Relaxed crystal structures

TaCrGe (P-62m), no spin, relaxed in r2SCAN:
{"group": "P-62m", "cell": {"a": 6.724, "c": 3.317}, "sites": [["Ta", "3f", 0.4017, 0, 0], ["Cr", "3g", 0.7418, 0, 0.5], ["Ge", "1a", 0, 0, 0], ["Ge", "2d", "1/3", "2/3", 0.5]]}

TaFeGe (Amm2), relaxed in r2SCAN:
{"group": "Amm2", "cell": {"a": 3.522, "b": 11.387, "c": 6.489}, "sites": [["Ta", "2a", 0, 0, 0], ["Ta", "4d", 0, 0.2031, 0.3852], ["Fe", "2b", 0.5, 0, 0.335], ["Fe", "4e", 0.5, 0.1282, 0.7111], ["Ge", "2a", 0, 0, 0.5903], ["Ge", "4e", 0.5, 0.1658, 0.0869]]}

TaFeGe (Ima2), no spin, relaxed in r2SCAN:
{"group": "Ima2", "cell": {"a": 7.32, "b": 10.811, "c": 6.311}, "sites": [["Ta", "4b", 0.25, 0.9995, 0.415], ["Ta", "4b", 0.25, 0.1938, 0.8016], ["Ta", "4b", 0.25, 0.7664, 0.7573], ["Fe", "4a", 0, 0, 0.7563], ["Fe", "8c", 0.0395, 0.1202, 0.1223], ["Ge", "4b", 0.25, 0.9644, -0.0043], ["Ge", "8c", 0.0068, 0.3336, -0.0014]]}

WOsGe (Pnma), relaxed in r2SCAN:
{"group": "Pnma", "cell": {"a": 6.014, "b": 4.126, "c": 7.21}, "sites": [["W", "4c", 0.0093, 0.25, 0.6955], ["Os", "4c", 0.144, 0.25, 0.0637], ["Ge", "4c", 0.7423, 0.25, 0.1086]]}

WOsGe (F-43m), relaxed in r2SCAN:
{"group": "F-43m", "cell": {"a": 5.909}, "sites": [["W", "4b", 0.5, 0.5, 0.5], ["Os", "4c", 0.25, 0.25, 0.25], ["Ge", "4a", 0, 0, 0]]}

TaOsGe (Ima2), relaxed in r2SCAN:
{"group": "Ima2", "cell": {"a": 7.56, "b": 11.162, "c": 6.596}, "sites": [["Ta", "4b", 0.25, 0.9968, 0.415], ["Ta", "4b", 0.25, 0.1904, 0.8053], ["Ta", "4b", 0.25, 0.7581, 0.7463], ["Os", "4a", 0, 0, 0.7583], ["Os", "8c", 0.0465, 0.1218, 0.1326], ["Ge", "4b", 0.25, 0.9511, 0.9964], ["Ge", "8c", 0.008, 0.3332, 1.0034]]}
